Relaxed structures from a DFT study of F at the coincidence interface of Mo(110) with N-terminated WC-type TaN(0001)

They can include metastable forms and reference structures, such as a clean host or a free molecule. Learned potentials proposed many of the starting structures, and made any amorphous part.

A slab (Mo88N56Ta42), relaxed in r2SCAN with the first 43 atoms held:
186
Lattice="0 7.7175 0 -13.6428 0 0 0 0 34.03" pbc="T T F"
Ta -7.311 0.34 13.397
Ta -13.246 1.516 13.412
Ta -2.503 2.002 13.376
Ta -5.38 2.526 13.371
Ta -8.296 3.111 13.43
Ta -0.578 4.255 13.393
Ta -3.467 4.739 13.373
Ta -6.343 5.292 13.394
Ta -12.262 6.476 13.447
Ta -1.54 6.986 13.381
Ta -4.42 7.487 13.366
Ta -10.272 0.92 13.471
Ta -11.268 3.704 13.487
Ta -9.288 5.873 13.455
N -6.949 1.996 14.668
N -7.91 4.77 14.691
N -5.987 6.945 14.685
N -8.869 7.51 14.684
N -12.034 0.483 14.808
N -1.248 0.929 14.797
N -4.09 1.382 14.767
N -9.873 2.564 14.752
N -13.005 3.226 14.8
N -2.207 3.645 14.785
N -5.044 4.138 14.751
N -0.305 5.942 14.792
N -3.147 6.372 14.777
N -10.993 5.406 14.867
Mo -2.553 1.938 16.229
Mo -5.4 2.187 16.242
Mo -0.736 4.326 16.245
Mo -3.5 4.633 16.224
Mo -1.613 6.983 16.233
Mo -4.436 7.294 16.222
Mo -13.432 1.659 16.27
Mo -9.119 4.539 16.331
Mo -6.351 4.676 16.347
Mo -12.505 6.724 16.314
Mo -10.798 1.793 16.409
Mo -8.129 2.029 16.39
Mo -9.86 7.12 16.393
Mo -7.203 7.239 16.376
Mo -11.783 4.179 16.456
N -1.13 0.949 6.517
N -4.054 1.506 6.497
N -6.981 2.057 6.526
N -12.825 3.148 6.547
N -2.104 3.708 6.506
N -5.03 4.263 6.503
N -7.955 4.81 6.543
N -0.156 5.907 6.531
N -3.078 6.466 6.499
N -6.006 7.019 6.512
N -11.852 0.388 6.557
N -9.903 2.596 6.564
N -10.878 5.349 6.565
N -8.93 7.561 6.554
Ta -2.456 2.038 7.529
Ta -5.387 2.59 7.528
Ta -3.432 4.795 7.523
Ta -6.365 5.345 7.542
Ta -1.482 6.996 7.541
Ta -4.409 7.552 7.521
Ta -7.343 0.381 7.556
Ta -10.27 0.921 7.597
Ta -13.18 1.476 7.572
Ta -8.321 3.134 7.576
Ta -11.241 3.676 7.6
Ta -0.509 4.237 7.557
Ta -9.296 5.885 7.591
Ta -12.211 6.433 7.588
N -1.173 0.915 9.124
N -4.11 1.458 9.104
N -7.051 2.01 9.132
N -2.151 3.669 9.113
N -5.091 4.213 9.109
N -8.026 4.768 9.15
N -0.197 5.879 9.139
N -3.13 6.421 9.105
N -6.072 6.968 9.118
N -11.9 0.367 9.166
N -9.968 2.568 9.173
N -12.867 3.125 9.156
N -10.934 5.325 9.175
N -8.999 7.526 9.162
Ta -7.361 0.352 10.521
Ta -13.203 1.473 10.536
Ta -2.483 2.011 10.493
Ta -5.409 2.554 10.493
Ta -8.336 3.112 10.542
Ta -0.534 4.226 10.519
Ta -3.458 4.762 10.489
Ta -6.385 5.311 10.509
Ta -1.508 6.977 10.504
Ta -4.433 7.515 10.486
Ta -10.284 0.916 10.566
Ta -11.256 3.676 10.572
Ta -9.31 5.872 10.559
Ta -12.229 6.434 10.555
N -4.101 1.441 11.929
N -2.164 3.663 11.944
N -5.073 4.197 11.937
N -3.132 6.407 11.932
N -6.044 6.954 11.939
N -11.914 0.386 12.007
N -1.191 0.92 11.955
N -7.022 2.002 11.95
N -9.959 2.572 12.016
N -12.885 3.146 11.994
N -8.001 4.765 11.974
N -10.94 5.336 12.027
N -0.218 5.894 11.973
N -8.982 7.523 11.99
Mo -0.851 0.587 18.504
Mo -6.302 0.713 18.498
Mo -3.576 0.687 18.475
Mo -1.77 3.201 18.497
Mo -7.239 3.283 18.492
Mo -4.483 3.279 18.485
Mo -13.592 5.704 18.544
Mo -8.163 5.827 18.523
Mo -2.666 5.806 18.482
Mo -5.398 5.854 18.48
Mo -11.804 0.55 18.593
Mo -9.06 0.661 18.604
Mo -12.71 3.112 18.62
Mo -9.973 3.196 18.623
Mo -10.879 5.729 18.609
Mo -5.413 1.982 20.739
Mo -2.689 1.953 20.745
Mo -3.601 4.543 20.738
Mo -4.497 7.12 20.74
Mo -13.62 1.927 20.773
Mo -10.868 1.919 20.809
Mo -8.122 1.943 20.782
Mo -11.799 4.489 20.808
Mo -9.031 4.503 20.791
Mo -6.307 4.547 20.764
Mo -0.888 4.514 20.76
Mo -12.707 7.067 20.785
Mo -9.952 7.064 20.794
Mo -7.21 7.102 20.767
Mo -1.789 7.085 20.751
Mo -11.792 0.644 22.995
Mo -3.607 0.645 22.97
Mo -0.885 0.633 22.996
Mo -9.046 0.662 22.984
Mo -6.31 0.66 22.983
Mo -12.707 3.216 22.996
Mo -9.963 3.227 22.987
Mo -7.214 3.249 23.006
Mo -4.504 3.233 22.994
Mo -1.793 3.218 22.988
Mo -13.62 5.787 22.997
Mo -10.869 5.793 23.003
Mo -8.134 5.811 23
Mo -5.426 5.797 22.993
Mo -2.696 5.791 22.985
Mo -8.163 1.95 25.146
Mo -13.603 1.918 25.237
Mo -10.863 1.916 25.233
Mo -2.681 1.937 25.21
Mo -5.427 1.97 25.225
Mo -11.779 4.491 25.219
Mo -9.028 4.499 25.24
Mo -3.605 4.531 25.222
Mo -0.89 4.521 25.244
Mo -12.694 7.067 25.239
Mo -9.967 7.07 25.215
Mo -7.218 7.092 25.204
Mo -4.471 7.096 25.208
Mo -6.313 4.567 25.285
Mo -1.79 7.089 25.257
Mo -9.015 0.592 27.337
Mo -0.848 0.694 27.314
Mo -3.744 0.795 27.331
Mo -9.95 3.197 27.332
Mo -4.411 3.195 27.279
Mo -1.753 3.171 27.3
Mo -8.246 5.695 27.327
Mo -13.54 5.787 27.313
Mo -11.754 0.659 27.366
Mo -12.644 3.224 27.35
Mo -10.881 5.778 27.351
Mo -6.872 1.932 27.48
Mo -6.031 7.307 27.482

A slab (FMo88N56Ta42), relaxed in r2SCAN with the first 43 atoms held:
187
Lattice="0 7.7175 0 -13.6428 0 0 0 0 34.03" pbc="T T F"
Ta -7.311 0.34 13.397
Ta -13.247 1.516 13.412
Ta -2.503 2.002 13.376
Ta -5.38 2.527 13.371
Ta -8.296 3.112 13.43
Ta -0.578 4.255 13.393
Ta -3.467 4.739 13.373
Ta -6.343 5.292 13.394
Ta -12.262 6.477 13.447
Ta -1.54 6.986 13.381
Ta -4.421 7.488 13.366
Ta -10.272 0.92 13.471
Ta -11.268 3.704 13.487
Ta -9.288 5.874 13.455
N -6.949 1.996 14.668
N -7.91 4.771 14.691
N -5.987 6.945 14.685
N -8.869 7.511 14.684
N -12.034 0.483 14.808
N -1.248 0.929 14.797
N -4.09 1.382 14.767
N -9.873 2.564 14.752
N -13.005 3.226 14.801
N -2.207 3.646 14.785
N -5.044 4.138 14.751
N -0.305 5.943 14.792
N -3.147 6.373 14.777
N -10.993 5.407 14.867
Mo -2.553 1.939 16.229
Mo -5.4 2.187 16.242
Mo -0.736 4.326 16.245
Mo -3.5 4.634 16.224
Mo -1.613 6.983 16.233
Mo -4.436 7.294 16.222
Mo -13.432 1.659 16.27
Mo -9.119 4.539 16.331
Mo -6.352 4.677 16.347
Mo -12.505 6.724 16.314
Mo -10.798 1.793 16.408
Mo -8.129 2.03 16.39
Mo -9.86 7.12 16.394
Mo -7.203 7.239 16.376
Mo -11.783 4.179 16.456
N -1.134 0.95 6.516
N -4.058 1.506 6.497
N -6.986 2.056 6.525
N -12.829 3.148 6.545
N -2.108 3.709 6.506
N -5.034 4.263 6.502
N -7.96 4.809 6.542
N -0.16 5.908 6.53
N -3.083 6.467 6.498
N -6.01 7.018 6.511
N -11.856 0.388 6.556
N -9.908 2.595 6.563
N -10.882 5.349 6.564
N -8.934 7.56 6.553
Ta -2.457 2.038 7.529
Ta -5.388 2.59 7.527
Ta -3.433 4.795 7.523
Ta -6.366 5.344 7.541
Ta -1.482 6.996 7.54
Ta -4.41 7.552 7.521
Ta -7.344 0.38 7.555
Ta -10.271 0.921 7.596
Ta -13.181 1.476 7.571
Ta -8.321 3.133 7.575
Ta -11.241 3.676 7.598
Ta -0.509 4.236 7.556
Ta -9.297 5.885 7.59
Ta -12.211 6.433 7.587
N -1.173 0.915 9.123
N -4.109 1.458 9.103
N -7.049 2.009 9.131
N -2.15 3.668 9.113
N -5.09 4.213 9.109
N -8.025 4.767 9.149
N -0.196 5.879 9.139
N -3.128 6.421 9.105
N -6.07 6.968 9.117
N -11.899 0.367 9.165
N -9.967 2.568 9.173
N -12.866 3.125 9.155
N -10.933 5.325 9.174
N -8.998 7.526 9.161
Ta -7.361 0.352 10.521
Ta -13.202 1.473 10.535
Ta -2.483 2.011 10.493
Ta -5.409 2.554 10.493
Ta -8.335 3.112 10.542
Ta -0.533 4.226 10.519
Ta -3.458 4.762 10.489
Ta -6.385 5.311 10.508
Ta -1.508 6.977 10.503
Ta -4.433 7.515 10.486
Ta -10.284 0.916 10.566
Ta -11.256 3.676 10.572
Ta -9.31 5.872 10.558
Ta -12.229 6.434 10.555
N -4.101 1.441 11.929
N -2.164 3.663 11.944
N -5.073 4.196 11.937
N -3.132 6.407 11.933
N -6.044 6.954 11.938
N -11.914 0.385 12.007
N -1.191 0.92 11.956
N -7.022 2.002 11.95
N -9.958 2.572 12.016
N -12.885 3.145 11.994
N -8.001 4.765 11.974
N -10.94 5.336 12.027
N -0.218 5.893 11.973
N -8.981 7.523 11.99
Mo -0.849 0.584 18.503
Mo -6.313 0.711 18.496
Mo -3.578 0.687 18.472
Mo -1.767 3.198 18.493
Mo -7.246 3.28 18.493
Mo -4.485 3.278 18.481
Mo -13.588 5.701 18.542
Mo -8.172 5.824 18.528
Mo -2.669 5.807 18.471
Mo -5.404 5.856 18.476
Mo -11.805 0.549 18.595
Mo -9.067 0.658 18.607
Mo -12.707 3.112 18.62
Mo -9.978 3.191 18.628
Mo -10.882 5.727 18.611
Mo -2.698 1.944 20.733
Mo -5.426 1.981 20.731
Mo -6.328 4.542 20.749
Mo -3.614 4.536 20.721
Mo -4.511 7.118 20.725
Mo -1.787 7.077 20.736
Mo -13.616 1.917 20.771
Mo -10.87 1.912 20.828
Mo -8.139 1.945 20.8
Mo -11.797 4.486 20.821
Mo -9.04 4.502 20.795
Mo -0.893 4.503 20.752
Mo -12.707 7.062 20.788
Mo -9.961 7.066 20.803
Mo -7.23 7.099 20.773
Mo -3.62 0.648 22.946
Mo -11.798 0.642 23.024
Mo -6.331 0.642 22.987
Mo -0.892 0.646 22.975
Mo -9.05 0.651 23.037
Mo -12.714 3.218 23.001
Mo -9.975 3.204 23.041
Mo -7.241 3.216 23.016
Mo -4.524 3.219 22.956
Mo -1.801 3.222 22.955
Mo -13.62 5.802 22.993
Mo -10.874 5.794 23.011
Mo -8.157 5.782 23.006
Mo -5.435 5.78 22.973
Mo -2.712 5.795 22.962
Mo -13.607 1.934 25.23
Mo -5.439 1.928 25.222
Mo -2.705 1.936 25.171
Mo -11.795 4.532 25.212
Mo -6.336 4.485 25.233
Mo -3.613 4.5 25.198
Mo -0.889 4.523 25.209
Mo -7.243 7.043 25.205
Mo -12.707 7.092 25.243
Mo -4.515 7.063 25.204
Mo -1.797 7.087 25.201
Mo -10.891 1.943 25.277
Mo -8.147 1.912 25.275
Mo -9.052 4.476 25.259
Mo -9.984 7.097 25.259
Mo -6.312 0.57 27.299
Mo -3.551 0.634 27.345
Mo -0.983 0.696 27.317
Mo -4.43 3.164 27.318
Mo -1.871 3.229 27.348
Mo -12.734 3.287 27.301
Mo -13.638 5.74 27.293
Mo -10.842 5.739 27.345
Mo -8.204 5.826 27.343
Mo -5.41 5.842 27.293
Mo -2.704 5.789 27.334
Mo -8.88 0.552 27.397
Mo -10.168 3.296 27.402
F -9.523 1.922 28.837

A slab (Mo88N56Ta42), relaxed in r2SCAN with the first 43 atoms held:
186
Lattice="0 7.7175 0 -13.6428 0 0 0 0 34.03" pbc="T T F"
Ta -7.311 0.34 13.397
Ta -13.246 1.516 13.412
Ta -2.503 2.002 13.376
Ta -5.38 2.526 13.371
Ta -8.296 3.111 13.43
Ta -0.578 4.255 13.393
Ta -3.467 4.739 13.373
Ta -6.343 5.292 13.394
Ta -12.262 6.476 13.447
Ta -1.54 6.986 13.381
Ta -4.42 7.487 13.366
Ta -10.272 0.92 13.471
Ta -11.268 3.704 13.487
Ta -9.288 5.873 13.455
N -6.949 1.996 14.668
N -7.91 4.77 14.691
N -5.987 6.945 14.685
N -8.869 7.51 14.684
N -12.034 0.483 14.808
N -1.248 0.929 14.797
N -4.09 1.382 14.767
N -9.873 2.564 14.752
N -13.005 3.226 14.8
N -2.207 3.645 14.785
N -5.044 4.138 14.751
N -0.305 5.942 14.792
N -3.147 6.372 14.777
N -10.993 5.406 14.867
Mo -2.553 1.938 16.229
Mo -5.4 2.187 16.242
Mo -0.736 4.326 16.245
Mo -3.5 4.633 16.224
Mo -1.613 6.983 16.233
Mo -4.436 7.294 16.222
Mo -13.432 1.659 16.27
Mo -9.119 4.539 16.331
Mo -6.351 4.676 16.347
Mo -12.505 6.724 16.314
Mo -10.798 1.793 16.409
Mo -8.129 2.029 16.39
Mo -9.86 7.12 16.393
Mo -7.203 7.239 16.376
Mo -11.783 4.179 16.456
N -1.132 0.95 6.517
N -4.056 1.507 6.498
N -6.984 2.056 6.526
N -12.827 3.148 6.547
N -2.106 3.709 6.507
N -5.032 4.263 6.503
N -7.958 4.809 6.543
N -0.158 5.908 6.531
N -3.081 6.467 6.499
N -6.008 7.019 6.512
N -11.854 0.389 6.557
N -9.906 2.596 6.564
N -10.88 5.349 6.565
N -8.933 7.561 6.555
Ta -2.457 2.038 7.529
Ta -5.388 2.59 7.528
Ta -3.433 4.795 7.524
Ta -6.366 5.345 7.542
Ta -1.483 6.996 7.541
Ta -4.41 7.552 7.521
Ta -7.344 0.38 7.556
Ta -10.271 0.921 7.597
Ta -13.181 1.476 7.572
Ta -8.321 3.133 7.576
Ta -11.241 3.676 7.6
Ta -0.509 4.237 7.557
Ta -9.297 5.885 7.591
Ta -12.211 6.434 7.587
N -1.173 0.915 9.124
N -4.109 1.458 9.104
N -7.05 2.01 9.132
N -2.151 3.669 9.113
N -5.091 4.213 9.109
N -8.026 4.768 9.15
N -0.197 5.879 9.14
N -3.129 6.421 9.106
N -6.071 6.968 9.118
N -11.9 0.367 9.166
N -9.968 2.568 9.173
N -12.867 3.125 9.156
N -10.934 5.325 9.175
N -8.999 7.526 9.162
Ta -7.361 0.352 10.521
Ta -13.203 1.473 10.536
Ta -2.483 2.011 10.493
Ta -5.409 2.554 10.493
Ta -8.336 3.113 10.542
Ta -0.534 4.226 10.519
Ta -3.458 4.762 10.489
Ta -6.385 5.311 10.509
Ta -1.508 6.977 10.504
Ta -4.433 7.515 10.487
Ta -10.284 0.916 10.566
Ta -11.256 3.676 10.572
Ta -9.31 5.872 10.559
Ta -12.229 6.434 10.555
N -4.101 1.441 11.929
N -2.164 3.663 11.943
N -5.074 4.197 11.937
N -3.132 6.407 11.933
N -6.044 6.954 11.938
N -11.914 0.386 12.007
N -1.191 0.92 11.956
N -7.022 2.002 11.95
N -9.959 2.572 12.016
N -12.886 3.146 11.994
N -8.001 4.765 11.974
N -10.94 5.336 12.027
N -0.217 5.894 11.973
N -8.981 7.523 11.99
Mo -0.844 0.589 18.501
Mo -6.305 0.715 18.494
Mo -3.572 0.687 18.475
Mo -1.763 3.2 18.498
Mo -7.238 3.284 18.491
Mo -4.48 3.281 18.478
Mo -13.588 5.705 18.544
Mo -8.165 5.829 18.529
Mo -2.664 5.808 18.475
Mo -5.399 5.856 18.476
Mo -11.801 0.553 18.598
Mo -9.061 0.663 18.605
Mo -12.703 3.117 18.62
Mo -9.972 3.197 18.627
Mo -10.878 5.729 18.609
Mo -5.413 1.983 20.739
Mo -2.685 1.955 20.736
Mo -3.601 4.543 20.725
Mo -4.497 7.123 20.73
Mo -13.612 1.925 20.776
Mo -10.869 1.92 20.818
Mo -8.129 1.947 20.789
Mo -11.794 4.491 20.818
Mo -9.031 4.505 20.791
Mo -6.313 4.549 20.756
Mo -0.88 4.511 20.754
Mo -12.697 7.066 20.791
Mo -9.954 7.069 20.801
Mo -7.215 7.102 20.768
Mo -1.78 7.086 20.751
Mo -11.791 0.655 23.016
Mo -9.044 0.661 22.992
Mo -6.317 0.658 22.976
Mo -3.604 0.652 22.958
Mo -0.876 0.652 22.986
Mo -12.7 3.225 23.005
Mo -9.962 3.218 23.022
Mo -7.208 3.245 23.009
Mo -4.505 3.22 22.968
Mo -1.792 3.228 22.972
Mo -13.607 5.81 23.011
Mo -10.863 5.799 23.017
Mo -8.139 5.807 22.998
Mo -5.419 5.787 22.976
Mo -2.69 5.797 22.957
Mo -13.583 1.935 25.241
Mo -8.148 1.926 25.175
Mo -5.435 1.929 25.247
Mo -2.685 1.964 25.182
Mo -11.771 4.518 25.246
Mo -9.017 4.489 25.237
Mo -3.625 4.532 25.21
Mo -0.867 4.533 25.224
Mo -9.993 7.1 25.229
Mo -7.22 7.058 25.186
Mo -4.5 7.091 25.152
Mo -1.794 7.113 25.241
Mo -10.865 1.935 25.278
Mo -6.319 4.488 25.257
Mo -12.689 7.097 25.261
Mo -8.871 0.663 27.316
Mo -0.966 0.666 27.332
Mo -1.781 3.236 27.334
Mo -12.696 3.274 27.325
Mo -9.932 3.275 27.305
Mo -4.318 3.303 27.345
Mo -13.63 5.723 27.308
Mo -10.808 5.726 27.315
Mo -8.17 5.854 27.297
Mo -2.768 5.854 27.292
Mo -3.593 0.721 27.359
Mo -6.765 1.952 27.537
Mo -5.894 7.353 27.503

A slab (Mo88N56Ta42), relaxed in r2SCAN with the first 43 atoms held:
186
Lattice="0 7.7175 0 -13.6428 0 0 0 0 34.03" pbc="T T F"
Ta -7.311 0.34 13.397
Ta -13.247 1.516 13.412
Ta -2.503 2.002 13.376
Ta -5.38 2.527 13.371
Ta -8.296 3.112 13.43
Ta -0.578 4.255 13.393
Ta -3.467 4.739 13.373
Ta -6.343 5.292 13.394
Ta -12.262 6.477 13.447
Ta -1.54 6.986 13.381
Ta -4.421 7.488 13.366
Ta -10.272 0.92 13.471
Ta -11.268 3.704 13.487
Ta -9.288 5.874 13.455
N -6.949 1.996 14.668
N -7.91 4.771 14.691
N -5.987 6.945 14.685
N -8.869 7.511 14.684
N -12.034 0.483 14.808
N -1.248 0.929 14.797
N -4.09 1.382 14.767
N -9.873 2.564 14.752
N -13.005 3.226 14.801
N -2.207 3.646 14.785
N -5.044 4.138 14.751
N -0.305 5.943 14.792
N -3.147 6.373 14.777
N -10.993 5.407 14.867
Mo -2.553 1.939 16.229
Mo -5.4 2.187 16.242
Mo -0.736 4.326 16.245
Mo -3.5 4.634 16.224
Mo -1.613 6.983 16.233
Mo -4.436 7.294 16.222
Mo -13.432 1.659 16.27
Mo -9.119 4.539 16.331
Mo -6.352 4.677 16.347
Mo -12.505 6.724 16.314
Mo -10.798 1.793 16.408
Mo -8.129 2.03 16.39
Mo -9.86 7.12 16.394
Mo -7.203 7.239 16.376
Mo -11.783 4.179 16.456
N -1.13 0.95 6.517
N -4.054 1.507 6.498
N -6.981 2.057 6.526
N -12.825 3.148 6.547
N -2.104 3.709 6.507
N -5.03 4.264 6.503
N -7.955 4.81 6.543
N -0.157 5.908 6.531
N -3.079 6.467 6.499
N -6.006 7.02 6.512
N -11.852 0.389 6.557
N -9.904 2.596 6.564
N -10.878 5.35 6.565
N -8.93 7.562 6.555
Ta -2.456 2.037 7.53
Ta -5.387 2.59 7.528
Ta -3.432 4.795 7.524
Ta -6.365 5.345 7.542
Ta -1.482 6.996 7.541
Ta -4.409 7.552 7.521
Ta -7.343 0.38 7.556
Ta -10.27 0.921 7.598
Ta -13.18 1.476 7.572
Ta -8.321 3.133 7.576
Ta -11.241 3.676 7.6
Ta -0.508 4.236 7.557
Ta -9.296 5.885 7.591
Ta -12.21 6.433 7.588
N -1.173 0.915 9.124
N -4.11 1.458 9.104
N -7.05 2.009 9.132
N -2.151 3.668 9.114
N -5.091 4.213 9.109
N -8.026 4.767 9.15
N -0.197 5.879 9.14
N -3.129 6.421 9.106
N -6.072 6.968 9.118
N -11.9 0.366 9.166
N -9.968 2.568 9.173
N -12.867 3.125 9.156
N -10.934 5.325 9.175
N -8.999 7.525 9.162
Ta -7.361 0.352 10.521
Ta -13.203 1.473 10.536
Ta -2.483 2.011 10.494
Ta -5.409 2.554 10.493
Ta -8.336 3.112 10.542
Ta -0.533 4.226 10.519
Ta -3.458 4.762 10.489
Ta -6.385 5.311 10.509
Ta -1.508 6.977 10.504
Ta -4.433 7.515 10.487
Ta -10.284 0.916 10.566
Ta -11.256 3.676 10.572
Ta -9.31 5.872 10.559
Ta -12.229 6.434 10.555
N -4.101 1.441 11.929
N -2.164 3.663 11.944
N -5.074 4.197 11.937
N -3.132 6.407 11.933
N -6.044 6.954 11.939
N -11.914 0.385 12.007
N -1.191 0.92 11.956
N -7.022 2.002 11.95
N -9.959 2.572 12.016
N -12.885 3.145 11.994
N -8.001 4.765 11.974
N -10.94 5.336 12.027
N -0.218 5.893 11.973
N -8.981 7.523 11.99
Mo -0.846 0.587 18.505
Mo -6.307 0.713 18.496
Mo -3.573 0.689 18.475
Mo -1.762 3.201 18.495
Mo -7.24 3.282 18.493
Mo -4.479 3.28 18.481
Mo -13.585 5.704 18.544
Mo -8.166 5.827 18.528
Mo -2.664 5.81 18.473
Mo -5.398 5.858 18.477
Mo -11.801 0.553 18.596
Mo -9.062 0.66 18.606
Mo -12.704 3.115 18.62
Mo -9.973 3.195 18.628
Mo -10.878 5.729 18.611
Mo -2.689 1.948 20.738
Mo -5.414 1.985 20.733
Mo -6.317 4.547 20.749
Mo -3.604 4.541 20.725
Mo -4.5 7.122 20.728
Mo -1.778 7.081 20.742
Mo -13.609 1.922 20.774
Mo -10.863 1.915 20.824
Mo -8.127 1.951 20.796
Mo -11.789 4.491 20.82
Mo -9.03 4.506 20.791
Mo -0.886 4.508 20.755
Mo -12.699 7.065 20.788
Mo -9.953 7.071 20.8
Mo -7.218 7.103 20.771
Mo -11.787 0.645 23.022
Mo -0.881 0.65 22.98
Mo -9.035 0.656 23.023
Mo -6.316 0.652 22.986
Mo -3.607 0.654 22.954
Mo -12.704 3.22 23
Mo -9.963 3.209 23.027
Mo -7.227 3.223 23.013
Mo -4.51 3.227 22.961
Mo -1.789 3.228 22.964
Mo -13.608 5.805 23
Mo -10.864 5.794 23.01
Mo -8.142 5.793 23.004
Mo -5.422 5.788 22.98
Mo -2.699 5.801 22.973
Mo -13.592 1.93 25.237
Mo -5.425 1.946 25.229
Mo -2.691 1.943 25.182
Mo -11.784 4.517 25.215
Mo -9.027 4.484 25.247
Mo -6.32 4.505 25.235
Mo -3.601 4.512 25.211
Mo -0.872 4.52 25.221
Mo -12.693 7.085 25.245
Mo -9.98 7.101 25.248
Mo -7.225 7.071 25.207
Mo -4.504 7.08 25.216
Mo -1.78 7.09 25.215
Mo -10.88 1.941 25.259
Mo -8.128 1.927 25.256
Mo -8.954 0.56 27.313
Mo -6.325 0.627 27.311
Mo -3.551 0.652 27.348
Mo -0.962 0.689 27.327
Mo -12.689 3.24 27.312
Mo -4.419 3.184 27.329
Mo -1.84 3.226 27.348
Mo -10.059 3.296 27.315
Mo -13.606 5.72 27.306
Mo -10.852 5.718 27.323
Mo -2.691 5.796 27.337
Mo -8.159 5.857 27.323
Mo -5.411 5.874 27.307

A slab (FMo88N56Ta42), relaxed in r2SCAN with the first 43 atoms held:
187
Lattice="0 7.7175 0 -13.6428 0 0 0 0 34.03" pbc="T T F"
Ta -7.311 0.34 13.397
Ta -13.247 1.516 13.412
Ta -2.503 2.002 13.376
Ta -5.38 2.527 13.371
Ta -8.296 3.112 13.43
Ta -0.578 4.255 13.393
Ta -3.467 4.739 13.373
Ta -6.343 5.292 13.394
Ta -12.262 6.477 13.447
Ta -1.54 6.986 13.381
Ta -4.421 7.488 13.366
Ta -10.272 0.92 13.471
Ta -11.268 3.704 13.487
Ta -9.288 5.874 13.455
N -6.949 1.996 14.668
N -7.91 4.771 14.691
N -5.987 6.945 14.685
N -8.869 7.511 14.684
N -12.034 0.483 14.808
N -1.248 0.929 14.797
N -4.09 1.382 14.767
N -9.873 2.564 14.752
N -13.005 3.226 14.801
N -2.207 3.646 14.785
N -5.044 4.138 14.751
N -0.305 5.943 14.792
N -3.147 6.373 14.777
N -10.993 5.407 14.867
Mo -2.553 1.939 16.229
Mo -5.4 2.187 16.242
Mo -0.736 4.326 16.245
Mo -3.5 4.634 16.224
Mo -1.613 6.983 16.233
Mo -4.436 7.294 16.222
Mo -13.432 1.659 16.27
Mo -9.119 4.539 16.331
Mo -6.352 4.677 16.347
Mo -12.505 6.724 16.314
Mo -10.798 1.793 16.408
Mo -8.129 2.03 16.39
Mo -9.86 7.12 16.394
Mo -7.203 7.239 16.376
Mo -11.783 4.179 16.456
N -1.13 0.949 6.517
N -4.054 1.506 6.497
N -6.981 2.056 6.526
N -12.825 3.147 6.547
N -2.104 3.708 6.506
N -5.029 4.263 6.503
N -7.955 4.81 6.542
N -0.156 5.907 6.531
N -3.078 6.466 6.499
N -6.006 7.019 6.512
N -11.852 0.388 6.557
N -9.903 2.596 6.564
N -10.878 5.349 6.565
N -8.93 7.561 6.554
Ta -2.457 2.037 7.529
Ta -5.388 2.59 7.528
Ta -3.433 4.795 7.523
Ta -6.366 5.345 7.542
Ta -1.482 6.996 7.541
Ta -4.41 7.552 7.521
Ta -7.344 0.38 7.556
Ta -10.271 0.921 7.597
Ta -13.181 1.476 7.572
Ta -8.321 3.133 7.576
Ta -11.241 3.676 7.599
Ta -0.509 4.236 7.557
Ta -9.297 5.885 7.591
Ta -12.211 6.433 7.587
N -1.174 0.915 9.124
N -4.11 1.458 9.103
N -7.051 2.01 9.132
N -2.151 3.668 9.113
N -5.092 4.213 9.109
N -8.027 4.768 9.15
N -0.198 5.879 9.139
N -3.13 6.421 9.105
N -6.072 6.968 9.118
N -11.9 0.367 9.166
N -9.969 2.568 9.173
N -12.868 3.125 9.156
N -10.935 5.325 9.175
N -9 7.526 9.162
Ta -7.361 0.352 10.521
Ta -13.203 1.473 10.536
Ta -2.483 2.011 10.493
Ta -5.41 2.554 10.493
Ta -8.336 3.112 10.542
Ta -0.534 4.226 10.519
Ta -3.459 4.762 10.489
Ta -6.386 5.311 10.509
Ta -1.509 6.977 10.504
Ta -4.434 7.515 10.487
Ta -10.284 0.916 10.566
Ta -11.257 3.676 10.572
Ta -9.311 5.872 10.559
Ta -12.229 6.434 10.555
N -4.101 1.441 11.929
N -2.164 3.663 11.944
N -5.074 4.197 11.937
N -3.132 6.407 11.933
N -6.044 6.954 11.939
N -11.914 0.385 12.007
N -1.191 0.92 11.955
N -7.023 2.002 11.95
N -9.959 2.572 12.016
N -12.886 3.146 11.994
N -8.001 4.765 11.974
N -10.94 5.336 12.027
N -0.218 5.893 11.973
N -8.982 7.523 11.99
Mo -0.849 0.589 18.503
Mo -6.299 0.716 18.497
Mo -3.574 0.694 18.473
Mo -1.768 3.204 18.495
Mo -7.24 3.284 18.493
Mo -4.482 3.283 18.483
Mo -13.591 5.71 18.542
Mo -8.164 5.831 18.525
Mo -2.665 5.81 18.482
Mo -5.396 5.859 18.48
Mo -11.799 0.555 18.594
Mo -9.059 0.665 18.605
Mo -12.713 3.117 18.619
Mo -9.972 3.199 18.619
Mo -10.88 5.733 18.61
Mo -5.412 1.987 20.739
Mo -2.687 1.954 20.741
Mo -3.599 4.549 20.732
Mo -4.499 7.124 20.741
Mo -13.614 1.936 20.769
Mo -10.867 1.926 20.808
Mo -8.122 1.95 20.779
Mo -11.789 4.501 20.806
Mo -9.029 4.511 20.793
Mo -0.889 4.519 20.764
Mo -6.309 4.557 20.753
Mo -12.708 7.074 20.788
Mo -9.945 7.078 20.799
Mo -7.21 7.109 20.762
Mo -1.793 7.095 20.753
Mo -0.889 0.645 23.004
Mo -11.787 0.651 22.993
Mo -9.037 0.657 22.997
Mo -6.318 0.666 22.986
Mo -3.613 0.66 22.988
Mo -12.712 3.222 22.996
Mo -9.954 3.227 23
Mo -4.501 3.247 22.978
Mo -1.794 3.236 22.968
Mo -7.22 3.251 23.008
Mo -13.615 5.802 22.993
Mo -10.874 5.798 23.001
Mo -8.131 5.809 23.007
Mo -5.416 5.815 22.983
Mo -2.697 5.808 22.986
Mo -13.588 1.942 25.203
Mo -10.868 1.945 25.216
Mo -2.682 1.948 25.231
Mo -8.135 1.96 25.225
Mo -5.408 1.97 25.214
Mo -11.78 4.514 25.218
Mo -9.051 4.534 25.247
Mo -6.297 4.549 25.243
Mo -3.606 4.543 25.215
Mo -0.893 4.533 25.228
Mo -12.697 7.085 25.247
Mo -9.961 7.1 25.224
Mo -7.201 7.082 25.239
Mo -4.482 7.112 25.25
Mo -1.777 7.104 25.25
Mo -9.062 0.612 27.345
Mo -6.353 0.717 27.31
Mo -12.685 3.224 27.333
Mo -9.987 3.208 27.345
Mo -7.257 3.178 27.306
Mo -4.474 3.164 27.287
Mo -1.74 3.245 27.265
Mo -13.51 5.749 27.336
Mo -8.194 5.793 27.32
Mo -11.799 0.657 27.353
Mo -0.849 0.658 27.378
Mo -3.653 0.796 27.352
Mo -10.884 5.796 27.366
F -2.322 0.081 28.792
